Relaxed surfaces of Hf5CN4 (R-3m)

Miller indices refer to the conventional cell with roughly a = 3.2 Å, c = 39.4 Å. A slab's termination, or an adsorbate's site, needn't be the most stable one. Unless it was free, the lattice is the bulk crystal's, which may come from another functional.

A (1 0 -1 10) slab with Hf8N8 beyond the crystal's formula (8 C, 48 Hf and 40 N atoms), relaxed in r2SCAN:
96
Lattice="3.2208 0 0 0 32.1482 0 0 0 24.1719" pbc="T T F"
N 0 2.961 7.383
N 0 31.975 7.425
Hf 1.61 4.628 7.503
N 0 5.9 7.511
Hf 1.61 11.551 7.527
N 0 13.061 7.518
C 0 25.594 7.523
N 0 28.881 7.5
Hf 1.61 1.421 7.606
N 0 22.374 7.643
Hf 1.61 27.19 7.622
Hf 1.61 30.419 7.618
N 0 16.179 7.666
N 0 19.281 7.675
Hf 1.61 24.015 7.733
Hf 1.61 14.616 7.761
Hf 1.61 17.727 7.857
Hf 1.61 20.849 7.858
Hf 0 6.469 9.472
N 1.61 4.742 9.642
Hf 0 9.626 9.615
Hf 0 3.047 9.706
N 1.61 7.974 9.682
C 1.61 11.263 9.687
N 1.61 30.472 9.735
N 1.61 1.505 9.772
C 1.61 27.249 9.808
Hf 0 32.099 9.758
Hf 0 12.851 9.851
N 1.61 14.544 9.868
N 1.61 24.027 9.901
Hf 0 25.662 9.868
Hf 0 28.822 9.851
Hf 0 16.128 10.03
N 1.61 17.686 9.97
Hf 0 19.271 10.042
N 1.61 20.866 9.988
Hf 0 22.443 9.978
N 0 6.361 11.8
N 0 3.18 11.938
Hf 1.61 4.766 11.928
Hf 1.61 7.961 11.947
N 0 9.542 11.858
Hf 1.61 1.578 11.999
Hf 1.61 11.214 11.957
N 0 32.136 12.02
C 0 12.818 12.086
Hf 1.61 27.299 12.092
C 0 28.892 12.086
Hf 1.61 30.485 12.08
Hf 1.61 14.422 12.215
Hf 1.61 17.674 12.225
Hf 1.61 20.869 12.244
N 0 22.455 12.234
Hf 1.61 24.057 12.172
N 0 25.647 12.152
N 0 16.093 12.314
N 0 19.274 12.372
Hf 0 6.364 14.13
Hf 0 9.507 14.142
Hf 0 3.192 14.194
N 1.61 4.769 14.184
N 1.61 7.949 14.202
N 1.61 1.608 14.27
N 1.61 11.092 14.304
Hf 0 12.784 14.321
Hf 0 28.961 14.321
Hf 0 32.121 14.304
N 1.61 24.13 14.4
Hf 0 25.684 14.414
N 1.61 27.311 14.437
C 1.61 30.535 14.363
C 1.61 14.372 14.485
N 1.61 17.661 14.49
N 1.61 20.893 14.53
Hf 0 22.588 14.466
Hf 0 16.009 14.557
Hf 0 19.167 14.7
Hf 1.61 4.786 16.314
Hf 1.61 7.908 16.314
Hf 1.61 1.62 16.439
Hf 1.61 11.02 16.411
N 0 3.261 16.529
N 0 6.354 16.497
N 0 9.457 16.506
C 0 0.041 16.649
Hf 1.61 14.084 16.645
Hf 1.61 24.214 16.566
Hf 1.61 27.365 16.553
Hf 1.61 30.594 16.55
N 0 12.574 16.654
N 0 19.735 16.661
Hf 1.61 21.007 16.669
N 0 25.808 16.747
N 0 28.902 16.672
N 0 22.674 16.789

A (1 0 -1 10) slab with Hf10N8 beyond the crystal's formula (8 C, 50 Hf and 40 N atoms), relaxed in r2SCAN:
98
Lattice="3.2208 0 0 0 32.1482 0 0 0 24.1719" pbc="T T F"
N 0 3.163 7.497
N 0 6.337 7.458
N 0 12.867 7.487
N 0 16.041 7.509
N 0 19.234 7.475
N 0 22.378 7.498
C 0 25.655 7.45
N 0 28.988 7.504
N 0 32.116 7.504
Hf 1.61 7.857 7.633
Hf 1.61 11.305 7.574
Hf 1.61 24.055 7.624
Hf 1.61 27.26 7.584
Hf 1.61 1.585 7.699
Hf 1.61 4.763 7.691
Hf 1.61 14.455 7.657
Hf 1.61 17.645 7.69
Hf 1.61 20.821 7.677
Hf 1.61 30.536 7.65
Hf 0 0.016 9.829
Hf 0 3.141 9.833
Hf 0 6.4 9.788
Hf 0 9.607 9.757
C 1.61 11.225 9.785
Hf 0 12.78 9.829
N 1.61 14.479 9.78
Hf 0 16.09 9.83
Hf 0 19.215 9.81
N 1.61 20.844 9.823
Hf 0 22.438 9.806
N 1.61 24.032 9.79
Hf 0 25.684 9.792
C 1.61 27.285 9.768
Hf 0 28.868 9.844
N 1.61 30.533 9.76
N 1.61 1.576 9.876
N 1.61 4.767 9.852
N 1.61 7.953 9.852
N 1.61 17.639 9.87
Hf 1.61 11.218 12.025
N 0 0.007 12.091
Hf 1.61 1.596 12.117
N 0 3.184 12.101
Hf 1.61 4.78 12.097
N 0 6.381 12.07
Hf 1.61 7.981 12.052
N 0 9.557 12.064
C 0 12.818 12.086
Hf 1.61 14.417 12.147
N 0 16.078 12.108
Hf 1.61 17.654 12.12
N 0 19.254 12.102
Hf 1.61 20.855 12.075
N 0 22.451 12.071
Hf 1.61 24.039 12.055
N 0 25.628 12.081
Hf 1.61 27.293 12.057
C 0 28.892 12.086
Hf 1.61 30.49 12.115
N 1.61 4.791 14.349
N 1.61 7.997 14.302
Hf 0 9.545 14.342
Hf 0 12.855 14.342
N 1.61 17.682 14.32
N 1.61 20.869 14.32
Hf 0 22.494 14.339
N 1.61 24.059 14.296
Hf 0 25.62 14.343
Hf 0 28.915 14.328
N 1.61 1.603 14.382
Hf 0 3.197 14.366
Hf 0 6.42 14.362
N 1.61 11.156 14.392
C 1.61 14.411 14.387
Hf 0 16.028 14.415
Hf 0 19.235 14.384
N 1.61 27.25 14.411
C 1.61 30.499 14.404
Hf 0 32.099 14.38
Hf 1.61 1.58 16.548
Hf 1.61 4.814 16.495
Hf 1.61 7.99 16.482
Hf 1.61 11.18 16.515
Hf 1.61 17.778 16.539
Hf 1.61 20.872 16.481
Hf 1.61 24.05 16.473
Hf 1.61 27.248 16.522
Hf 1.61 14.33 16.598
Hf 1.61 30.523 16.587
N 0 3.257 16.674
N 0 6.402 16.697
N 0 9.594 16.663
N 0 12.769 16.685
N 0 19.298 16.714
N 0 22.472 16.675
N 0 25.667 16.668
N 0 28.795 16.668
C 0 32.128 16.722

A (1 0 -1 10) slab with Hf6N4 beyond the crystal's formula (8 C, 46 Hf and 36 N atoms), relaxed in r2SCAN:
90
Lattice="3.2208 0 0 0 32.1482 0 0 0 26.4472" pbc="T T F"
N 0 28.911 7.506
N 0 32.064 7.475
Hf 1.61 27.423 7.605
Hf 1.61 1.398 7.664
Hf 1.61 30.512 7.693
Hf 0 3.256 9.745
C 1.61 11.216 9.728
Hf 0 0.012 9.812
N 1.61 1.598 9.832
N 1.61 4.85 9.807
N 1.61 7.954 9.791
N 1.61 14.531 9.774
N 1.61 17.66 9.83
N 1.61 20.819 9.825
Hf 0 25.579 9.76
C 1.61 27.231 9.761
N 1.61 30.518 9.817
Hf 0 6.404 9.906
Hf 0 9.644 9.868
Hf 0 12.83 9.869
N 1.61 23.947 9.855
Hf 0 28.832 9.85
Hf 0 16.06 9.951
Hf 0 19.246 9.987
Hf 0 22.407 9.977
Hf 1.61 1.593 12.027
N 0 3.182 12.002
N 0 6.397 11.962
N 0 9.589 11.952
C 0 12.83 12.011
N 0 16.058 12.015
N 0 19.245 12.048
Hf 1.61 27.269 12.025
N 0 0.015 12.087
Hf 1.61 4.756 12.127
Hf 1.61 8.01 12.142
Hf 1.61 11.238 12.101
N 0 22.458 12.056
Hf 1.61 24.063 12.148
N 0 25.62 12.086
C 0 28.877 12.111
Hf 1.61 30.488 12.089
Hf 1.61 14.407 12.152
Hf 1.61 17.665 12.206
Hf 1.61 20.85 12.197
Hf 0 9.584 14.241
Hf 0 3.186 14.3
Hf 0 6.399 14.251
Hf 0 12.842 14.295
Hf 0 16.011 14.346
Hf 0 19.239 14.305
Hf 0 22.492 14.32
C 1.61 30.52 14.337
N 1.61 1.629 14.362
N 1.61 4.791 14.391
N 1.61 8.003 14.399
N 1.61 11.191 14.433
C 1.61 14.418 14.436
N 1.61 24.067 14.445
Hf 0 25.655 14.42
N 1.61 27.233 14.361
Hf 0 28.908 14.358
Hf 0 32.127 14.422
N 1.61 17.66 14.496
N 1.61 20.852 14.485
Hf 1.61 4.841 16.471
Hf 1.61 8.003 16.46
Hf 1.61 11.188 16.496
Hf 1.61 20.844 16.541
N 0 3.302 16.592
N 0 6.429 16.622
N 0 9.588 16.617
Hf 1.61 14.418 16.578
Hf 1.61 17.604 16.58
N 0 22.399 16.64
N 0 25.65 16.616
Hf 1.61 27.236 16.635
N 0 28.879 16.63
Hf 1.61 30.565 16.597
C 0 0.017 16.686
Hf 1.61 1.669 16.687
N 0 12.718 16.673
C 0 16.032 16.719
N 0 19.294 16.656
Hf 1.61 23.993 16.702
Hf 0 25.85 18.783
Hf 0 28.884 18.754
Hf 0 31.973 18.842
N 1.61 30.485 18.941
N 1.61 27.333 18.972

A (1 0 -1 13) slab (10 C, 50 Hf and 40 N atoms), relaxed in r2SCAN:
100
Lattice="3.2208 0 0 0 35.6664 0 0 0 25.2544" pbc="T T F"
N 1.61 33.963 7.623
Hf 0 35.502 7.606
N 0 15.94 7.863
Hf 1.61 14.654 8.001
Hf 0 32.462 8.025
N 0 13.005 8.119
N 1.61 30.895 8.093
Hf 1.61 11.418 8.414
Hf 0 29.258 8.403
C 0 9.806 8.49
C 1.61 27.651 8.489
Hf 1.61 8.274 8.838
N 0 6.612 8.947
Hf 0 26.115 8.868
N 1.61 24.455 8.972
Hf 1.61 5.095 9.244
N 0 3.538 9.333
Hf 0 22.95 9.311
Hf 1.61 1.928 9.413
N 1.61 21.361 9.351
Hf 0 19.818 9.691
N 0 0.334 9.761
Hf 0 16.684 9.764
N 1.61 18.238 9.769
Hf 1.61 34.423 9.898
N 1.61 14.998 10.082
N 0 32.774 10.125
Hf 0 13.314 10.43
Hf 1.61 31.142 10.416
C 1.61 11.739 10.559
C 0 29.569 10.572
Hf 0 10.162 10.825
Hf 1.61 27.991 10.812
N 1.61 8.511 10.925
N 0 26.374 11.019
N 1.61 5.337 11.283
Hf 0 6.96 11.275
Hf 1.61 24.816 11.276
N 0 23.22 11.371
Hf 0 3.734 11.64
N 1.61 2.17 11.67
N 0 20.022 11.736
Hf 1.61 21.648 11.708
Hf 0 0.612 11.944
N 0 16.876 12.097
Hf 1.61 18.445 12.081
N 1.61 34.707 12.16
Hf 1.61 15.248 12.415
Hf 0 33.072 12.419
C 0 13.643 12.627
C 1.61 31.476 12.627
Hf 1.61 12.038 12.839
Hf 0 29.88 12.835
N 1.61 28.245 13.094
Hf 1.61 8.841 13.173
N 0 10.41 13.157
Hf 0 26.673 13.311
Hf 1.61 5.637 13.546
N 0 7.263 13.519
Hf 0 23.552 13.614
N 1.61 25.115 13.584
N 0 4.066 13.883
Hf 1.61 2.47 13.978
Hf 0 20.326 13.979
N 1.61 21.949 13.971
N 0 0.912 14.235
N 1.61 18.775 14.329
Hf 0 17.123 14.429
Hf 1.61 34.961 14.442
C 1.61 15.547 14.695
C 0 33.383 14.682
Hf 0 13.972 14.824
Hf 1.61 31.81 14.839
N 0 30.178 15.13
N 1.61 12.288 15.172
Hf 1.61 28.529 15.356
N 1.61 9.048 15.486
Hf 0 10.601 15.49
N 0 26.952 15.494
Hf 0 7.468 15.563
Hf 1.61 25.358 15.841
Hf 0 4.336 15.943
N 1.61 5.924 15.903
N 0 23.748 15.921
Hf 1.61 22.191 16.011
N 1.61 2.831 16.282
N 0 20.674 16.307
Hf 0 1.17 16.386
Hf 1.61 19.012 16.417
Hf 1.61 15.868 16.841
C 0 17.48 16.764
C 1.61 35.301 16.765
Hf 0 33.694 16.851
N 0 14.281 17.135
Hf 0 30.49 17.23
N 1.61 32.057 17.161
Hf 1.61 12.631 17.253
N 0 11.346 17.391
Hf 0 27.45 17.648
N 1.61 28.989 17.631

A (1 0 -1 13) slab (5 C, 25 Hf and 20 N atoms), relaxed in r2SCAN with the first 19 atoms held:
50
Lattice="3.2208 0 0 -1.6104 17.8332 0 0 0 24.9955" pbc="T T F"
N 0 13.095 10.699
Hf 1.61 11.443 10.958
C 0 9.862 11.15
Hf 1.61 8.281 11.343
N 0 6.628 11.602
Hf 1.61 5.057 11.786
N 0 3.487 11.968
Hf 1.61 1.89 12.176
N 0 0.294 12.383
Hf 0 16.557 12.566
N 1.61 14.986 12.75
Hf 0 13.333 13.008
C 1.61 11.752 13.201
Hf 0 10.172 13.394
N 1.61 8.519 13.653
Hf 0 6.948 13.836
N 1.61 5.378 14.019
Hf 0 3.781 14.227
N 1.61 2.184 14.434
N 0 2.541 7.651
Hf 1.61 1.259 7.794
N 1.61 17.435 7.838
N 1.61 14.321 8.221
Hf 0 15.929 8.227
Hf 0 12.802 8.591
N 1.61 11.246 8.65
C 1.61 7.971 9.036
Hf 0 9.577 8.973
Hf 0 6.456 9.419
Hf 0 3.276 9.547
N 1.61 4.794 9.568
N 1.61 1.623 9.912
Hf 1.61 17.778 10.151
N 0 16.243 10.368
Hf 1.61 14.696 10.525
Hf 0 0.615 14.606
N 0 16.872 14.796
Hf 1.61 15.211 15.032
C 0 13.632 15.296
Hf 1.61 11.99 15.475
N 0 10.327 15.685
Hf 1.61 8.796 15.757
Hf 1.61 5.621 16.146
N 0 7.242 16.115
Hf 1.61 2.483 16.55
N 0 4.092 16.554
N 0 0.983 16.908
Hf 0 17.192 16.939
C 1.61 15.607 17.328
Hf 0 14.11 17.451

A (10-17) slab (5 C, 25 Hf and 20 N atoms), relaxed in r2SCAN with the first 18 atoms held:
50
Lattice="3.2208 0 0 -1.6104 14.6386 0 0 0 27.2437" pbc="T T F"
Hf 1.61 10.751 11.506
N 0 12.41 11.72
Hf 1.61 13.97 11.984
N 1.61 0.89 12.248
Hf 0 2.48 12.497
N 1.61 4.071 12.745
Hf 0 5.629 13.01
N 1.61 7.189 13.274
Hf 0 8.848 13.488
C 1.61 10.42 13.746
Hf 0 11.991 14.004
N 1.61 13.65 14.219
Hf 1.61 0.571 14.482
N 0 2.13 14.747
Hf 1.61 3.72 14.995
N 0 5.311 15.244
Hf 1.61 6.87 15.508
N 0 8.429 15.772
Hf 0 0.171 7.7
N 1.61 1.671 7.709
Hf 0 3.175 8.177
N 1.61 4.741 8.265
Hf 0 6.343 8.612
C 1.61 7.916 8.695
Hf -0.001 9.473 9.056
N 1.611 11.136 9.227
Hf 0 12.634 9.431
N 1.61 14.271 9.793
Hf 1.61 1.234 10.015
N 0 2.852 10.29
Hf 1.61 4.409 10.545
N 0 5.976 10.741
Hf 1.61 7.603 11.023
C 0 9.184 11.224
Hf 1.61 10.094 15.961
C 0 11.646 16.262
Hf 1.61 13.229 16.462
N 1.611 0.205 16.761
Hf 0 1.779 16.93
N 1.611 3.379 17.282
Hf 0 5.049 17.646
N 1.61 6.603 17.747
Hf 0.001 8.169 17.887
N 1.61 9.662 18.273
Hf 0.001 11.311 18.418
C 1.611 12.873 18.787
Hf 0 14.449 18.868
N 0 1.375 19.191
Hf 1.611 3.028 19.375
N 0 4.287 19.555
